Relaxed structures: Fd-3m LaRh2(111) on I4/mcm Zr2Si(001)

5 cells of LaRh2(111) on 3 of Zr2Si(001), with [1-21] along [110]; the film is strained by +4.1% and +0.2% in the plane and −1.8% along its normal. The learned potential PET-MAD placed the film on the substrate, for up to three pairs of terminations. DFT then relaxed up to 6 Å on each side of the interface, with the rest of the substrate held and the rest of the film rigid, and the same atoms of each slab alone.

The interface (30 La, 60 Rh, 30 Si and 60 Zr atoms), relaxed in r2SCAN+rVV10:
180
Lattice="6.6193 6.6193 0 -13.2385 6.6193 0 0 0 38.4" pbc="T T F"
Zr -1.043 2.27 6.736
Zr -5.577 4.351 6.735
Zr 1.043 4.352 6.735
Zr -8.889 5.579 6.737
Zr -2.27 5.579 6.737
Zr 4.349 5.579 6.737
Zr -10.976 7.665 6.737
Zr -4.357 7.665 6.737
Zr 2.263 7.665 6.737
Zr -7.662 8.889 6.736
Zr -1.043 8.889 6.736
Zr -5.577 10.971 6.735
Si 0.001 0 7.958
Si -3.31 3.311 7.957
Si 3.309 3.311 7.957
Si -6.619 6.619 7.958
Si 0.001 6.619 7.958
Si -3.31 9.931 7.957
Zr 1.056 2.255 9.24
Zr -7.675 4.367 9.241
Zr -1.056 4.367 9.241
Zr -10.984 5.563 9.24
Zr -4.364 5.563 9.24
Zr 2.255 5.563 9.24
Zr -8.873 7.677 9.239
Zr -2.254 7.677 9.239
Zr 4.365 7.677 9.239
Zr -5.564 8.874 9.24
Zr 1.056 8.874 9.24
Zr -7.675 10.986 9.241
Si 0.001 0 10.582
Si -3.308 3.309 10.582
Si 3.311 3.309 10.582
Si -6.618 6.619 10.582
Si 0.001 6.619 10.582
Si -3.308 9.928 10.582
Zr -1.041 2.268 11.914
Zr -5.578 4.351 11.914
Zr 1.041 4.351 11.914
Zr -8.888 5.578 11.914
Zr -2.268 5.578 11.914
Zr 4.351 5.578 11.914
Zr -10.97 7.661 11.914
Zr -4.351 7.661 11.914
Zr 2.268 7.661 11.914
Zr -7.66 8.888 11.914
Zr -1.041 8.888 11.914
Zr -5.578 10.97 11.914
Si 0 0 13.235
Si -3.31 3.31 13.235
Si 3.31 3.31 13.235
Si -6.619 6.619 13.235
Si 0 6.619 13.235
Si -3.31 9.929 13.235
Zr 1.028 2.255 14.527
Zr -1.032 4.355 14.548
Zr -10.979 5.585 14.532
Zr 2.274 5.586 14.546
Zr -8.887 7.641 14.52
Zr 4.345 7.661 14.549
Zr -7.673 10.97 14.534
Zr -7.674 4.355 14.556
Zr -4.342 5.581 14.566
Zr -2.271 7.669 14.581
Zr -5.579 8.893 14.57
Zr 1.043 8.895 14.557
Si -9.927 9.885 15.784
Si -3.288 3.315 15.883
Si -6.623 6.633 15.851
Si 0.02 6.636 15.892
Si 6.579 6.6 15.88
Si -3.348 9.961 15.871
Zr -0.954 2.27 17.128
Zr -8.793 5.565 17.132
Zr -4.409 7.656 17.119
Zr 1.217 4.38 17.242
Zr 4.356 5.347 17.162
Zr -2.212 5.531 17.229
Zr 2.29 7.696 17.235
Zr -11.073 7.776 17.189
Zr -1.121 8.901 17.249
Zr -5.643 11.039 17.167
Zr -5.519 4.467 17.289
Zr -7.762 8.849 17.271
Si -0.015 6.689 18.407
Si -3.444 10.098 18.37
Si -3.074 3.173 18.645
Rh 1.111 2.257 19.214
Rh -3.961 5.264 19.332
Rh -7.51 10.322 19.32
Rh -8.008 4.125 19.359
Rh 2.089 5.973 19.363
Si 3.233 3.724 19.567
La 5.082 6.844 19.733
Si -6.295 5.817 19.844
Si -5.271 11.184 19.884
La -0.541 4.248 20.205
La -9.425 7 20.151
La 0.965 9.071 20.196
La -3.65 7.924 20.309
Rh -2.981 3.413 21.318
Rh -3.434 10.8 21.395
Rh -12.045 6.235 21.53
Rh -6.719 7.492 21.507
Rh 2.592 4.784 21.641
Rh -8.757 9.496 21.58
Rh 0.52 6.693 21.673
Rh -6.109 10.041 21.736
Rh -0.727 1.605 21.765
Rh 1.899 2.187 21.773
Rh -7.438 4.87 21.83
Rh -4.839 5.464 21.8
Rh -2.167 6.074 21.848
Rh 3.143 7.402 21.773
Rh -1.484 8.874 21.805
La 5.233 5.494 23.066
La -5.381 2.95 23.391
La -0.033 4.251 23.409
La -9.409 6.832 23.368
La -4.139 8.28 23.428
Rh -2.344 2.183 23.793
Rh 3.05 3.388 23.846
Rh -4.902 11.352 23.771
Rh -6.313 6.157 23.863
Rh -0.911 7.345 23.863
La 0.771 1.175 24.425
La -3.128 5.19 24.379
La 2.216 6.526 24.378
La -7.205 9.172 24.424
La -1.826 10.441 24.413
Rh -3.806 2.555 26.013
Rh -1.163 3.22 26.003
Rh 1.489 3.879 26.013
Rh -5.797 4.547 26.004
Rh 4.132 4.544 26.003
Rh -10.43 5.868 26.003
Rh -0.502 5.87 26.004
Rh -7.778 6.526 26.013
Rh -5.135 7.192 26.003
Rh 4.794 7.194 26.004
Rh -2.482 7.85 26.013
Rh -9.769 8.518 26.004
Rh 0.16 8.516 26.003
Rh -4.473 9.842 26.004
Rh -6.454 11.822 26.013
La 0.829 1.246 27.647
La -3.142 5.218 27.647
La 2.153 6.542 27.647
La -7.114 9.189 27.647
La -1.818 10.513 27.647
Rh -5.328 3.031 28.226
Rh -0.032 4.355 28.226
Rh 5.263 5.679 28.226
Rh -9.299 7.003 28.226
Rh -4.004 8.326 28.226
La -2.222 2.167 28.542
La 3.073 3.491 28.542
La -6.194 6.139 28.542
La -0.898 7.463 28.542
La -4.87 11.434 28.542
Rh -0.211 0.198 30.296
Rh 0.453 2.803 30.307
Rh -6.873 3.495 30.312
Rh -4.183 4.17 30.296
Rh -1.578 4.819 30.312
Rh -8.814 5.451 30.307
Rh 1.113 5.494 30.296
Rh 3.718 6.143 30.312
Rh -3.518 6.774 30.307
Rh -10.845 7.467 30.312
Rh -8.154 8.141 30.296
Rh 1.777 8.098 30.307
Rh -5.549 8.791 30.312
Rh -2.859 9.465 30.296
Rh -7.49 10.746 30.307
La -2.227 2.148 31.704
La 3.068 3.472 31.704
La -6.199 6.12 31.704
La -0.903 7.444 31.704
La -4.875 11.415 31.704

The strained slab of Fd-3m LaRh2(111) alone (30 La and 60 Rh atoms), relaxed in r2SCAN+rVV10:
90
Lattice="6.6193 6.6193 0 -13.2385 6.6193 0 0 0 25.6" pbc="T T F"
Rh 0.602 1.027 6.754
Rh -3.37 4.998 6.754
Rh 1.925 6.322 6.754
Rh -7.343 8.969 6.754
Rh -2.046 10.294 6.754
La -5.097 3.268 7.003
La 0.19 4.599 7.004
La 5.491 5.919 7.003
La -9.073 7.241 7.005
La -3.783 8.573 7.003
Rh 1.944 2.383 8.746
Rh -7.324 5.031 8.746
Rh -2.028 6.355 8.746
Rh 3.267 7.678 8.747
Rh -6 10.326 8.747
Rh -0.728 1.752 8.858
Rh -2.643 3.679 8.866
Rh 2.651 5.003 8.866
Rh -4.699 5.724 8.858
Rh -11.912 6.327 8.867
Rh 0.595 7.05 8.858
Rh -6.615 7.65 8.866
Rh -1.321 8.975 8.867
Rh -8.671 9.696 8.858
Rh -3.376 11.02 8.858
La -5.359 3.004 10.42
La -0.062 4.328 10.42
La 5.232 5.652 10.42
La -9.33 6.976 10.421
La -4.034 8.298 10.42
Rh -2.279 2.11 10.959
Rh 3.016 3.434 10.959
Rh -6.251 6.082 10.959
Rh -0.955 7.405 10.959
Rh -4.927 11.377 10.959
La 0.848 1.262 11.455
La -3.123 5.233 11.455
La 2.172 6.558 11.455
La -7.095 9.205 11.455
La -1.8 10.529 11.455
Rh -3.789 2.579 13.126
Rh -1.146 3.244 13.116
Rh 1.507 3.902 13.126
Rh -5.78 4.57 13.117
Rh 4.149 4.568 13.116
Rh -10.413 5.892 13.116
Rh -0.484 5.894 13.117
Rh -7.76 6.55 13.126
Rh -5.117 7.216 13.116
Rh 4.811 7.218 13.117
Rh -2.465 7.874 13.126
Rh -9.751 8.542 13.117
Rh 0.178 8.539 13.116
Rh -4.456 9.866 13.117
Rh -6.436 11.845 13.126
La 0.847 1.27 14.76
La -3.125 5.241 14.76
La 2.171 6.565 14.76
La -7.096 9.213 14.76
La -1.801 10.537 14.76
Rh -5.31 3.055 15.34
Rh -0.015 4.378 15.34
Rh 5.28 5.702 15.34
Rh -9.282 7.026 15.34
Rh -3.987 8.35 15.34
La -2.205 2.191 15.655
La 3.091 3.515 15.655
La -6.176 6.162 15.655
La -0.881 7.486 15.655
La -4.852 11.458 15.655
Rh -0.193 0.222 17.409
Rh 0.471 2.826 17.42
Rh -6.856 3.519 17.425
Rh -4.165 4.193 17.409
Rh -1.56 4.843 17.425
Rh -8.796 5.474 17.42
Rh 1.13 5.517 17.409
Rh 3.735 6.167 17.425
Rh -3.501 6.798 17.42
Rh -10.827 7.491 17.425
Rh 1.795 8.122 17.42
Rh -8.137 8.165 17.409
Rh -5.532 8.814 17.425
Rh -2.841 9.489 17.409
Rh -7.472 10.77 17.42
La -2.209 2.172 18.818
La 3.086 3.496 18.818
La -6.181 6.144 18.818
La -0.885 7.467 18.818
La -4.857 11.439 18.818

The interface (30 La, 60 Rh, 30 Si and 60 Zr atoms), relaxed in r2SCAN+rVV10:
180
Lattice="6.6193 6.6193 0 -13.2385 6.6193 0 0 0 40.32" pbc="T T F"
Si 0 0.004 7.205
Si -6.619 6.623 7.205
Si 0 6.623 7.205
Zr 1.058 2.231 8.376
Zr -7.687 4.393 8.371
Zr -1.068 4.393 8.371
Zr -11.011 5.558 8.375
Zr -4.391 5.558 8.375
Zr 2.228 5.558 8.375
Zr -8.845 7.686 8.373
Zr -2.226 7.686 8.373
Zr 4.394 7.686 8.373
Zr -5.561 8.851 8.376
Zr 1.058 8.851 8.376
Zr -7.687 11.012 8.371
Si -3.309 3.311 9.612
Si 3.31 3.311 9.612
Si -3.309 9.93 9.612
Si -0.001 0.002 9.657
Si -6.62 6.621 9.657
Si -0.001 6.621 9.657
Zr -1.046 2.265 10.928
Zr -5.571 4.356 10.924
Zr 1.048 4.356 10.924
Zr -8.884 5.575 10.927
Zr -2.265 5.575 10.927
Zr 4.354 5.575 10.927
Zr -10.974 7.668 10.927
Zr -4.355 7.668 10.927
Zr 2.264 7.668 10.927
Zr -7.665 8.884 10.928
Zr -1.046 8.884 10.928
Zr -5.571 10.975 10.924
Si -3.308 3.31 12.248
Si 3.311 3.31 12.248
Si -3.308 9.929 12.248
Si 0 -0.001 12.292
Si -6.619 6.619 12.292
Si 0 6.619 12.292
Zr 1.041 2.268 13.588
Zr -7.66 4.351 13.588
Zr -1.041 4.351 13.588
Zr -10.97 5.578 13.588
Zr -4.351 5.578 13.588
Zr 2.268 5.578 13.588
Zr -8.888 7.661 13.588
Zr -2.268 7.661 13.588
Zr 4.351 7.661 13.588
Zr -5.578 8.888 13.588
Zr 1.041 8.888 13.588
Zr -7.661 10.97 13.588
Si -0.012 0.018 14.925
Si -3.313 3.299 14.888
Si -6.608 6.614 14.914
Si -0.004 6.618 14.899
Si -9.918 9.933 14.893
Si -3.307 9.955 14.905
Zr 1.052 4.333 16.197
Zr -2.289 5.545 16.209
Zr -8.879 5.603 16.236
Zr -10.972 7.678 16.231
Zr -4.323 7.674 16.203
Zr 2.273 7.672 16.219
Zr -7.653 8.895 16.207
Zr -1.041 8.913 16.184
Zr -5.572 11.001 16.23
Zr -1.077 2.281 16.264
Zr -5.56 4.344 16.273
Zr 4.35 5.583 16.257
Si -0.022 6.615 17.406
Si -0.04 0.04 17.501
Si -6.601 6.631 17.505
Si -9.891 9.935 17.596
Si -3.285 9.992 17.565
Si -3.329 3.235 17.703
Zr -5.527 8.857 18.719
Zr 1.1 2.214 18.826
Zr -1.157 4.516 18.838
Zr 2.145 5.571 18.754
Zr -4.286 5.665 18.848
Zr 1.014 8.678 18.846
Zr -7.565 11.025 18.816
Zr -7.691 4.466 18.935
Zr -11.093 5.63 18.888
Zr -8.811 7.734 18.903
Zr -2.06 7.767 18.856
Zr 4.445 7.619 19.172
Si -6.384 6.646 20.388
Rh -2.345 5.737 20.814
Rh 2.152 6.931 20.834
Rh -11.253 7.619 20.848
Rh -6.92 8.964 20.885
Rh -0.922 9.52 20.871
Si -6.513 12.74 21.033
Si -0.324 7.171 21.232
La -9.361 10.493 21.217
La -4.46 3.314 21.426
La -3.822 8.21 21.605
La 0.236 3.816 21.775
La -8.993 6.185 21.837
Rh -0.392 1.145 22.707
Rh -6.297 7.1 22.875
Rh 3.59 7.266 23.03
Rh -5.024 12.393 22.955
Rh -2.225 3.277 23.128
Rh -4.217 5.356 23.095
Rh -5.649 9.789 23.141
Rh -6.848 4.454 23.152
Rh 0.972 6.612 23.168
Rh -2.881 10.435 23.218
Rh 2.781 4.645 23.334
Rh -1.605 5.909 23.298
Rh -10.984 8.495 23.349
Rh -0.966 8.497 23.265
Rh -8.267 9.022 23.302
La -7.569 11.927 24.277
La -4.904 2.559 24.697
La -3.626 7.896 24.849
La 0.326 3.912 24.969
La -8.854 6.584 24.953
Rh -1.776 1.698 25.21
Rh -5.789 5.771 25.24
Rh -4.455 11.041 25.269
Rh -0.466 7.045 25.362
Rh -9.754 9.7 25.361
La -12.02 7.398 25.755
La -6.629 8.955 25.827
La -2.743 4.818 25.858
La 2.745 6.197 25.896
La -1.316 10.162 25.878
Rh -3.314 2.216 27.47
Rh -0.671 2.881 27.46
Rh 1.981 3.54 27.47
Rh -5.305 4.207 27.461
Rh -9.938 5.529 27.46
Rh -0.01 5.531 27.461
Rh -7.286 6.187 27.47
Rh -4.643 6.853 27.46
Rh 5.286 6.855 27.461
Rh -1.99 7.511 27.47
Rh -9.277 8.179 27.461
Rh 0.652 8.177 27.46
Rh -3.981 9.503 27.461
Rh -8.614 10.824 27.46
Rh -5.962 11.483 27.47
La -2.65 4.879 29.104
La 2.645 6.203 29.104
La -11.917 7.526 29.104
La -6.622 8.85 29.104
La -1.326 10.174 29.104
Rh -4.836 2.692 29.684
Rh 0.46 4.016 29.684
Rh -8.807 6.663 29.684
Rh -3.512 7.987 29.684
Rh -7.484 11.959 29.684
La -1.73 1.828 29.999
La -5.702 5.8 29.999
La -0.406 7.124 29.999
La -9.673 9.771 29.999
La -4.378 11.095 29.999
Rh 0.945 2.464 31.764
Rh -3.691 3.831 31.753
Rh -1.086 4.48 31.769
Rh -8.322 5.111 31.764
Rh 1.605 5.155 31.753
Rh 4.21 5.804 31.769
Rh -3.026 6.435 31.764
Rh -12.957 6.478 31.753
Rh -10.353 7.128 31.769
Rh -7.662 7.802 31.753
Rh 2.269 7.759 31.764
Rh -5.057 8.452 31.769
Rh -2.367 9.126 31.753
Rh 0.238 9.775 31.769
Rh -6.998 10.407 31.764
La -1.735 1.809 33.162
La -5.706 5.781 33.162
La -0.411 7.105 33.162
La -9.678 9.752 33.162
La -4.383 11.076 33.162

The interface (30 La, 60 Rh, 30 Si and 60 Zr atoms), relaxed in r2SCAN+rVV10:
180
Lattice="6.6193 6.6193 0 -13.2385 6.6193 0 0 0 40.32" pbc="T T F"
Si 0 0.002 7.436
Si -3.312 3.312 7.435
Si 3.307 3.312 7.435
Si -6.619 6.621 7.436
Si 0 6.621 7.436
Si -3.312 9.931 7.435
Zr 1.095 2.215 8.533
Zr -7.717 4.407 8.534
Zr -1.098 4.407 8.534
Zr -11.024 5.524 8.538
Zr -4.404 5.524 8.538
Zr 2.215 5.524 8.538
Zr -8.833 7.715 8.534
Zr -2.214 7.715 8.534
Zr 4.406 7.715 8.534
Zr -5.524 8.834 8.533
Zr 1.095 8.834 8.533
Zr -7.717 11.027 8.534
Si -0.001 0.002 9.882
Si -3.309 3.31 9.883
Si 3.31 3.31 9.883
Si -6.62 6.621 9.882
Si -0.001 6.621 9.882
Si -3.309 9.929 9.883
Zr -1.039 2.27 11.164
Zr -5.579 4.349 11.162
Zr 1.04 4.349 11.162
Zr -8.89 5.581 11.164
Zr -2.271 5.581 11.164
Zr 4.348 5.581 11.164
Zr -10.969 7.659 11.164
Zr -4.35 7.659 11.164
Zr 2.269 7.659 11.164
Zr -7.658 8.889 11.164
Zr -1.039 8.889 11.164
Zr -5.579 10.968 11.162
Si 0 0 12.504
Si -3.31 3.31 12.504
Si 3.31 3.31 12.504
Si -6.619 6.619 12.504
Si 0 6.619 12.504
Si -3.31 9.929 12.504
Zr 1.041 2.268 13.825
Zr -7.66 4.351 13.825
Zr -1.041 4.351 13.825
Zr -10.97 5.578 13.825
Zr -4.351 5.578 13.825
Zr 2.268 5.578 13.825
Zr -8.888 7.661 13.825
Zr -2.268 7.661 13.825
Zr 4.351 7.661 13.825
Zr -5.578 8.888 13.825
Zr 1.041 8.888 13.825
Zr -7.661 10.97 13.825
Si -0.001 0.002 15.128
Si -3.308 3.307 15.112
Si -6.622 6.628 15.116
Si -0.003 6.622 15.112
Si -9.921 9.927 15.116
Si -3.307 9.929 15.129
Zr -1.05 2.264 16.479
Zr -5.583 4.348 16.457
Zr 1.038 4.348 16.458
Zr -8.877 5.574 16.467
Zr -2.255 5.561 16.477
Zr 4.362 5.581 16.467
Zr -10.975 7.67 16.465
Zr -4.347 7.674 16.466
Zr 2.248 7.676 16.48
Zr -7.651 8.899 16.465
Zr -1.047 8.881 16.481
Zr -5.572 10.976 16.468
Si -3.305 3.31 17.831
Si 0 6.626 17.834
Si -6.644 6.695 17.76
Si -9.855 9.906 17.758
Si -0.009 0.012 17.852
Si -3.297 9.923 17.851
Zr 1.176 2.322 18.932
Zr -7.604 4.486 18.938
Zr -4.466 5.531 18.919
Zr 2.22 5.465 18.92
Zr -2.22 7.625 19.017
Zr 4.313 7.714 19.019
Zr -11.03 5.522 19.074
Zr -8.874 7.675 19.151
Zr -5.493 8.742 19.202
Zr -7.81 11.055 19.204
Zr -1.103 4.401 19.341
Zr 1.09 8.829 19.352
Rh -3.178 3.075 20.447
Rh 3.087 3.312 20.424
Rh -6.619 6.404 20.426
Rh -0.242 6.752 20.449
Rh -5.671 10.88 20.846
La 0.301 0.81 21.355
La -2.514 10.228 21.351
La -3.446 5.628 21.688
La 2.313 6.486 21.689
La -7.592 8.959 21.847
Rh -1.494 3.246 22.638
Rh -6.199 4.438 22.622
Rh -0.065 8.436 22.639
Rh 1.124 3.74 22.653
Rh -10.781 5.772 22.656
Rh -8.15 6.339 22.776
Rh -10.22 8.407 22.776
Rh -4.104 2.559 22.87
Rh 3.782 4.458 22.93
Rh -0.767 5.835 22.874
Rh -5.475 7.095 22.934
Rh 4.587 7.222 23.018
Rh -2.716 7.912 23.018
Rh -4.8 9.761 23.064
Rh -6.796 11.761 23.061
La -2.101 10.48 24.545
La 0.538 1.212 24.552
La -3.498 5.017 24.693
La 1.697 6.444 24.694
La -7.436 9.125 24.84
Rh -5.741 2.961 24.915
Rh -0.369 4.198 24.918
Rh -9.657 6.904 24.938
Rh 4.861 5.585 25.083
Rh -4.353 8.183 25.085
La -2.558 2.019 25.547
La 2.701 3.399 25.491
La -6.537 6.022 25.49
La -1.298 7.38 25.546
La -5.153 11.397 25.562
Rh 0.068 2.727 27.189
Rh -4.565 4.048 27.187
Rh -1.912 4.707 27.198
Rh -9.198 5.375 27.189
Rh 0.731 5.372 27.187
Rh 3.383 6.031 27.198
Rh -3.903 6.699 27.189
Rh 6.026 6.696 27.187
Rh -11.179 7.354 27.198
Rh -8.536 8.02 27.187
Rh 1.392 8.022 27.189
Rh -5.884 8.678 27.198
Rh -3.241 9.344 27.187
Rh -0.588 10.002 27.198
Rh -7.875 10.67 27.189
La -2.572 2.074 28.831
La 2.724 3.398 28.831
La -6.543 6.046 28.831
La -1.248 7.37 28.831
La -5.22 11.341 28.831
Rh 0.538 1.211 29.411
Rh -3.434 5.183 29.411
Rh 1.862 6.507 29.411
Rh -7.405 9.155 29.411
Rh -2.11 10.478 29.411
La -5.623 2.995 29.727
La -0.328 4.319 29.727
La 4.967 5.643 29.727
La -9.595 6.967 29.727
La -4.3 8.291 29.727
Rh -1.007 1.676 31.497
Rh 1.683 2.35 31.48
Rh -2.948 3.631 31.492
Rh -7.584 4.998 31.48
Rh 2.347 4.955 31.492
Rh -4.979 5.647 31.497
Rh -12.215 6.279 31.492
Rh -2.288 6.322 31.48
Rh 0.316 6.971 31.497
Rh -6.92 7.603 31.492
Rh 3.007 7.646 31.48
Rh -1.624 8.926 31.492
Rh -8.95 9.619 31.497
Rh -6.26 10.293 31.48
Rh -3.655 10.943 31.497
La -5.628 2.977 32.889
La -0.333 4.3 32.889
La 4.963 5.624 32.889
La -9.6 6.948 32.889
La -4.304 8.272 32.889
